Relaxed crystal structures

Re2MnB2 (P4/mbm), relaxed in r2SCAN:
{"group": "P4/mbm", "cell": {"a": 5.8, "c": 3.084}, "sites": [["Re", "4g", 0.1728, 0.6728, 0], ["Mn", "2b", 0, 0, 0.5], ["B", "4h", 0.3843, 0.8843, 0.5]]}

W2MnB2 (P4/mbm), relaxed in PBEsol:
{"group": "P4/mbm", "cell": {"a": 5.734, "c": 3.162}, "sites": [["W", "4g", 0.178, 0.678, 0], ["Mn", "2b", 0, 0, 0.5], ["B", "4h", 0.3853, 0.8853, 0.5]]}

Re2MnB2 (Immm), relaxed in r2SCAN:
{"group": "Immm", "cell": {"a": 7.213, "b": 4.595, "c": 3.042}, "sites": [["Re", "4f", 0.2016, 0.5, 0], ["Mn", "2a", 0, 0, 0], ["B", "4h", 0, 0.3035, 0.5]]}

Re2MnB2 (P4/mbm), no spin, relaxed in r2SCAN:
{"group": "P4/mbm", "cell": {"a": 5.711, "c": 3.065}, "sites": [["Re", "4g", 0.1733, 0.6733, 0], ["Mn", "2b", 0, 0, 0.5], ["B", "4h", 0.3797, 0.8797, 0.5]]}

MnBe2B2 (Immm), relaxed in r2SCAN:
{"group": "Immm", "cell": {"a": 5.569, "b": 4.667, "c": 3.069}, "sites": [["Be", "4f", 0.1841, 0.5, 0], ["Mn", "2a", 0, 0, 0], ["B", "4h", 0, 0.3218, 0.5]]}

MnBe2B2 (Immm), no spin, relaxed in r2SCAN:
{"group": "Immm", "cell": {"a": 5.651, "b": 4.596, "c": 2.937}, "sites": [["Be", "4f", 0.1871, 0.5, 0], ["Mn", "2a", 0, 0, 0], ["B", "4h", 0, 0.3176, 0.5]]}

MnBe2B2 (I4/mmm), relaxed in r2SCAN:
{"group": "I4/mmm", "cell": {"a": 3.055, "c": 8.426}, "sites": [["Mn", "2a", 0, 0, 0], ["Be", "4d", 0, 0.5, 0.25], ["B", "4e", 0, 0, 0.4018]]}

MnOs2B2 (P4/mbm), relaxed in r2SCAN:
{"group": "P4/mbm", "cell": {"a": 6.136, "c": 2.805}, "sites": [["Os", "4g", 0.1561, 0.6561, 0], ["Mn", "2b", 0, 0, 0.5], ["B", "4h", 0.3647, 0.8647, 0.5]]}

MnCo2B2 (Cmmm), no spin, relaxed in r2SCAN:
{"group": "Cmmm", "cell": {"a": 3.146, "b": 10.597, "c": 2.49}, "sites": [["Co", "4j", 0, 0.3528, 0.5], ["Mn", "2a", 0, 0, 0], ["B", "4i", 0, 0.1971, 0]]}
